Relaxed structures: I4/mmm In(001) on Pnma Ni2Si(001)

10 cells of In(001) on 6 of Ni2Si(001), with [120] along [010]; the film is strained by +0.0% and −0.3% in the plane and +0.7% along its normal. The learned potential PET-MAD placed the film on the substrate, for up to three pairs of terminations. DFT then relaxed up to 6 Å on each side of the interface, with the rest of the substrate held and the rest of the film rigid, and the same atoms of each slab alone.

The strained slab of I4/mmm In(001) alone (In50), relaxed in r2SCAN+rVV10:
50
Lattice="7.396 0 0 0 14.7385 0 0 0 23.04" pbc="T T F"
In 3.999 0.245 6.675
In 1.041 1.719 6.675
In 5.478 3.193 6.675
In 2.52 4.667 6.675
In 6.957 6.14 6.675
In 3.999 7.614 6.675
In 1.041 9.088 6.675
In 5.478 10.562 6.675
In 2.52 12.036 6.675
In 6.957 13.51 6.675
In 6.218 0.981 9.097
In 3.26 2.454 9.097
In 0.301 3.928 9.097
In 4.739 5.402 9.097
In 1.78 6.876 9.097
In 6.218 8.35 9.097
In 3.26 9.824 9.097
In 0.301 11.297 9.097
In 4.739 12.771 9.097
In 1.78 14.245 9.097
In 4.006 0.246 11.52
In 1.048 1.72 11.52
In 5.485 3.194 11.52
In 2.527 4.668 11.52
In 6.964 6.142 11.52
In 4.006 7.616 11.52
In 1.048 9.089 11.52
In 5.485 10.563 11.52
In 2.527 12.037 11.52
In 6.964 13.511 11.52
In 6.223 0.976 13.867
In 3.264 2.45 13.867
In 0.306 3.924 13.867
In 4.744 5.398 13.867
In 1.785 6.872 13.867
In 6.223 8.346 13.867
In 3.264 9.819 13.867
In 0.306 11.293 13.867
In 4.744 12.767 13.867
In 1.785 14.241 13.867
In 4.004 0.242 16.233
In 1.046 1.716 16.233
In 5.483 3.19 16.233
In 2.525 4.664 16.233
In 6.962 6.138 16.233
In 4.004 7.611 16.233
In 1.046 9.085 16.233
In 5.483 10.559 16.233
In 2.525 12.033 16.233
In 6.962 13.507 16.233

The interface (In50Ni96Si48), relaxed in r2SCAN+rVV10:
194
Lattice="7.396 0 0 0 14.7385 0 0 0 38.4" pbc="T T F"
Ni 0.925 1.605 7.034
Ni 4.623 1.605 7.034
Ni 0.925 6.518 7.034
Ni 4.623 6.518 7.034
Ni 0.925 11.431 7.034
Ni 4.623 11.431 7.034
Si 0.925 3.96 7.243
Si 4.623 3.96 7.243
Si 0.925 8.873 7.243
Si 4.623 8.873 7.243
Si 0.925 13.786 7.243
Si 4.623 13.786 7.243
Ni 2.772 0.251 7.973
Ni 6.47 0.251 7.973
Ni 2.772 5.164 7.973
Ni 6.47 5.164 7.973
Ni 2.772 10.076 7.973
Ni 6.47 10.076 7.973
Ni 2.773 2.745 8.336
Ni 6.471 2.745 8.336
Ni 2.773 7.658 8.336
Ni 6.471 7.658 8.336
Ni 2.773 12.57 8.336
Ni 6.471 12.57 8.336
Si 0.926 1.534 9.202
Si 4.624 1.534 9.202
Si 0.926 6.447 9.202
Si 4.624 6.447 9.202
Si 0.926 11.36 9.202
Si 4.624 11.36 9.202
Ni 0.924 4.099 9.543
Ni 4.622 4.099 9.543
Ni 0.924 9.011 9.543
Ni 4.622 9.011 9.543
Ni 0.924 13.924 9.543
Ni 4.622 13.924 9.543
Ni 2.775 0.856 10.374
Ni 6.473 0.856 10.374
Ni 2.775 5.769 10.374
Ni 6.473 5.769 10.374
Ni 2.775 10.681 10.374
Ni 6.473 10.681 10.374
Si 2.775 3.449 10.705
Si 6.473 3.449 10.705
Si 2.775 8.362 10.705
Si 6.473 8.362 10.705
Si 2.775 13.275 10.705
Si 6.473 13.275 10.705
Ni 0.925 2.253 11.427
Ni 4.623 2.253 11.427
Ni 0.925 7.166 11.427
Ni 4.623 7.166 11.427
Ni 0.925 12.079 11.427
Ni 4.623 12.079 11.427
Ni 0.924 4.702 11.989
Ni 4.622 4.702 11.989
Ni 0.924 9.615 11.989
Ni 4.622 9.615 11.989
Ni 0.924 14.528 11.989
Ni 4.622 14.528 11.989
Si 2.773 1.026 12.636
Si 6.471 1.026 12.636
Si 2.773 5.939 12.636
Si 6.471 5.939 12.636
Si 2.773 10.852 12.636
Si 6.471 10.852 12.636
Ni 2.773 3.296 13.016
Ni 6.471 3.296 13.016
Ni 2.773 8.209 13.016
Ni 6.471 8.209 13.016
Ni 2.773 13.122 13.016
Ni 6.471 13.122 13.016
Ni 0.924 1.616 13.853
Ni 4.622 1.616 13.853
Ni 0.924 6.529 13.853
Ni 4.622 6.529 13.853
Ni 0.924 11.442 13.853
Ni 4.622 11.442 13.853
Si 0.924 3.886 14.233
Si 4.622 3.886 14.233
Si 0.924 8.799 14.233
Si 4.622 8.799 14.233
Si 0.924 13.712 14.233
Si 4.622 13.712 14.233
Ni 2.774 0.208 14.871
Ni 6.472 0.209 14.872
Ni 2.774 5.122 14.868
Ni 6.472 5.12 14.87
Ni 2.775 10.039 14.869
Ni 6.471 10.037 14.873
Ni 2.783 2.663 15.492
Ni 6.478 2.665 15.496
Ni 2.781 7.581 15.488
Ni 6.472 7.575 15.471
Ni 2.77 12.495 15.498
Ni 6.477 12.496 15.496
Si 4.63 1.414 16.131
Si 0.932 6.351 16.135
Si 4.628 6.356 16.149
Si 0.925 11.262 16.149
Si 0.932 1.437 16.152
Si 4.625 11.28 16.155
Ni 0.939 4.07 16.518
Ni 4.63 4.075 16.503
Ni 0.933 8.975 16.502
Ni 4.619 8.994 16.511
Ni 0.927 13.888 16.524
Ni 4.625 13.87 16.525
Ni 2.784 0.824 17.332
Ni 6.478 0.823 17.334
Ni 2.781 5.747 17.324
Ni 6.483 5.758 17.327
Ni 2.778 10.679 17.334
Ni 6.47 10.665 17.335
Si 6.475 8.363 17.701
Si 2.784 3.468 17.765
Si 6.489 3.475 17.756
Si 2.777 8.394 17.762
Si 2.778 13.285 17.787
Si 6.473 13.291 17.787
Ni 0.935 2.211 18.421
Ni 4.642 2.199 18.366
Ni 0.94 7.095 18.407
Ni 4.615 7.137 18.414
Ni 0.922 12.031 18.428
Ni 4.632 12.027 18.472
Ni 4.697 4.729 18.895
Ni 0.941 9.607 18.905
Ni 0.955 14.537 18.948
Ni 4.612 14.511 18.95
Ni 0.919 4.648 18.994
Ni 4.597 9.61 18.964
Si 6.492 0.993 19.622
Si 2.776 1.08 19.604
Si 2.796 5.816 19.608
Si 6.555 6.008 19.606
Si 2.762 10.806 19.625
Si 6.474 10.828 19.621
Ni 6.48 8.226 19.921
Ni 6.361 3.227 20.024
Ni 2.993 3.327 20.029
Ni 2.714 8.05 20.008
Ni 2.73 13.038 20.055
Ni 6.54 13.082 20.053
In 0.973 3.401 21.511
In 0.844 9.113 21.528
In 4.642 2.099 21.599
In 5.075 5.06 21.643
In 4.632 8.853 21.557
In 4.628 13.876 21.565
In 0.975 14.319 21.564
In 2.282 6.56 22.231
In 2.64 11.605 22.322
In 6.804 11.778 22.345
In 1.136 1.238 23.985
In 2.941 3.869 24.011
In 4.161 0.725 24.21
In 6.271 3.225 24.195
In 4.642 6.794 24.168
In 2.547 9.155 24.246
In 6.517 9.312 24.152
In 0.205 6.123 24.262
In 4.692 12.36 24.4
In 1.166 12.822 24.692
In 0.618 0.303 26.902
In 5.056 1.777 26.902
In 2.098 3.251 26.902
In 6.535 4.725 26.902
In 3.577 6.199 26.902
In 0.618 7.672 26.902
In 5.056 9.146 26.902
In 2.098 10.62 26.902
In 6.535 12.094 26.902
In 3.577 13.568 26.902
In 2.835 1.033 29.249
In 7.273 2.507 29.249
In 4.314 3.981 29.249
In 1.356 5.455 29.249
In 5.793 6.929 29.249
In 2.835 8.402 29.249
In 7.273 9.876 29.249
In 4.314 11.35 29.249
In 1.356 12.824 29.249
In 5.793 14.298 29.249
In 0.616 0.299 31.615
In 5.054 1.773 31.615
In 2.095 3.247 31.615
In 6.533 4.721 31.615
In 3.575 6.194 31.615
In 0.616 7.668 31.615
In 5.054 9.142 31.615
In 2.095 10.616 31.615
In 6.533 12.09 31.615
In 3.575 13.564 31.615

The interface (In50Ni96Si48), relaxed in r2SCAN+rVV10:
194
Lattice="7.396 0 0 0 14.7385 0 0 0 38.4" pbc="T T F"
Ni 2.774 0.114 6.991
Ni 6.472 0.114 6.991
Ni 2.774 5.027 6.991
Ni 6.472 5.027 6.991
Ni 2.774 9.939 6.991
Ni 6.472 9.939 6.991
Ni 2.772 2.608 7.45
Ni 6.471 2.608 7.45
Ni 2.772 7.521 7.45
Ni 6.471 7.521 7.45
Ni 2.772 12.434 7.45
Ni 6.471 12.434 7.45
Si 0.924 1.34 7.765
Si 4.622 1.34 7.765
Si 0.924 6.253 7.765
Si 4.622 6.253 7.765
Si 0.924 11.165 7.765
Si 4.622 11.165 7.765
Ni 0.924 4.005 8.31
Ni 4.622 4.005 8.31
Ni 0.924 8.918 8.31
Ni 4.622 8.918 8.31
Ni 0.924 13.831 8.31
Ni 4.622 13.831 8.31
Ni 2.773 0.775 9.244
Ni 6.471 0.775 9.244
Ni 2.773 5.688 9.244
Ni 6.471 5.688 9.244
Ni 2.773 10.601 9.244
Ni 6.471 10.601 9.244
Si 2.775 3.423 9.556
Si 6.473 3.423 9.556
Si 2.775 8.336 9.556
Si 6.473 8.336 9.556
Si 2.775 13.249 9.556
Si 6.473 13.249 9.556
Ni 0.925 2.183 10.207
Ni 4.623 2.183 10.207
Ni 0.925 7.096 10.207
Ni 4.623 7.096 10.207
Ni 0.925 12.009 10.207
Ni 4.623 12.009 10.207
Ni 0.923 4.636 10.796
Ni 4.621 4.636 10.796
Ni 0.923 9.549 10.796
Ni 4.621 9.549 10.796
Ni 0.923 14.462 10.796
Ni 4.621 14.462 10.796
Si 2.774 0.967 11.473
Si 6.472 0.967 11.473
Si 2.774 5.88 11.473
Si 6.472 5.88 11.473
Si 2.774 10.793 11.473
Si 6.472 10.793 11.473
Ni 2.773 3.257 11.837
Ni 6.471 3.257 11.837
Ni 2.773 8.17 11.837
Ni 6.471 8.17 11.837
Ni 2.773 13.083 11.837
Ni 6.471 13.083 11.837
Ni 0.924 1.616 12.667
Ni 4.622 1.616 12.667
Ni 0.924 6.529 12.667
Ni 4.622 6.529 12.667
Ni 0.924 11.442 12.667
Ni 4.622 11.442 12.667
Si 0.924 3.886 13.047
Si 4.622 3.886 13.047
Si 0.924 8.799 13.047
Si 4.622 8.799 13.047
Si 0.924 13.712 13.047
Si 4.622 13.712 13.047
Ni 2.773 0.21 13.694
Ni 6.471 0.21 13.694
Ni 2.773 5.123 13.694
Ni 6.471 5.123 13.694
Ni 2.773 10.036 13.694
Ni 6.471 10.036 13.694
Ni 2.773 2.667 14.302
Ni 6.471 2.667 14.302
Ni 2.773 7.58 14.302
Ni 6.471 7.58 14.302
Ni 2.773 12.493 14.302
Ni 6.471 12.493 14.302
Si 0.923 1.419 14.943
Si 4.622 1.427 14.949
Si 0.926 6.346 14.956
Si 4.622 6.35 14.955
Si 0.926 11.261 14.955
Si 4.622 11.266 14.958
Ni 0.924 4.074 15.315
Ni 4.623 4.077 15.322
Ni 0.927 8.984 15.315
Ni 4.624 8.989 15.323
Ni 0.924 13.883 15.323
Ni 4.623 13.887 15.326
Ni 2.773 0.842 16.163
Ni 6.469 0.842 16.164
Ni 2.776 5.762 16.184
Ni 6.468 5.764 16.178
Ni 2.776 10.675 16.18
Ni 6.473 10.676 16.174
Si 2.776 3.474 16.535
Si 6.466 3.474 16.539
Si 2.775 8.384 16.541
Si 6.473 8.384 16.538
Si 2.773 13.297 16.553
Si 6.472 13.296 16.556
Ni 4.619 2.238 17.214
Ni 0.923 2.25 17.18
Ni 0.927 7.158 17.217
Ni 4.623 7.156 17.22
Ni 0.925 12.07 17.226
Ni 4.624 12.076 17.233
Ni 0.919 4.705 17.749
Ni 0.925 9.621 17.745
Ni 4.623 4.692 17.784
Ni 4.627 9.627 17.772
Ni 0.925 14.531 17.758
Ni 4.612 14.527 17.77
Si 2.778 0.975 18.449
Si 6.454 0.954 18.453
Si 2.773 5.851 18.498
Si 6.468 5.858 18.479
Si 2.78 10.806 18.482
Si 6.471 10.822 18.468
Ni 6.458 3.236 18.862
Ni 2.769 3.261 18.861
Ni 2.782 8.132 18.857
Ni 6.464 8.137 18.85
Ni 2.732 13.085 18.881
Ni 6.51 13.106 18.887
Ni 0.91 1.613 19.637
Ni 4.621 1.562 19.747
Ni 0.913 6.475 19.728
Ni 4.631 6.458 19.735
Ni 0.922 11.343 19.727
Ni 4.633 11.413 19.753
Si 4.63 4.016 19.948
Si 0.898 4.075 19.9
Si 0.933 8.953 19.871
Si 4.615 8.975 19.91
Si 4.609 13.884 19.915
Si 0.945 14.08 19.998
In 2.623 2.383 21.443
In 6.477 7.571 21.545
In 2.68 12.456 21.527
In 6.566 12.581 21.515
In 6.661 2.223 21.571
In 2.771 7.516 21.569
In 0.763 10.133 22.25
In 0.862 5.233 22.285
In 4.695 5.204 22.314
In 4.66 10.222 22.315
In 4.486 0.351 22.357
In 6.807 14.314 24.007
In 1.875 1.105 24.15
In 2.812 3.923 24.246
In 4.758 7.586 24.228
In 6.502 3.642 24.343
In 3.429 13.056 24.419
In 0.725 7.086 24.609
In 2.479 9.884 24.561
In 6.457 11.288 24.556
In 2.949 0.397 26.833
In 7.387 1.87 26.833
In 4.428 3.344 26.833
In 1.47 4.818 26.833
In 5.907 6.292 26.833
In 2.949 7.766 26.833
In 7.387 9.24 26.833
In 4.428 10.713 26.833
In 1.47 12.187 26.833
In 5.907 13.661 26.833
In 5.166 1.127 29.18
In 2.207 2.6 29.18
In 6.645 4.074 29.18
In 3.687 5.548 29.18
In 0.728 7.022 29.18
In 5.166 8.496 29.18
In 2.207 9.97 29.18
In 6.645 11.444 29.18
In 3.687 12.917 29.18
In 0.728 14.391 29.18
In 2.947 0.392 31.546
In 7.385 1.866 31.546
In 4.426 3.34 31.546
In 1.468 4.814 31.546
In 5.905 6.288 31.546
In 2.947 7.762 31.546
In 7.385 9.235 31.546
In 4.426 10.709 31.546
In 1.468 12.183 31.546
In 5.905 13.657 31.546
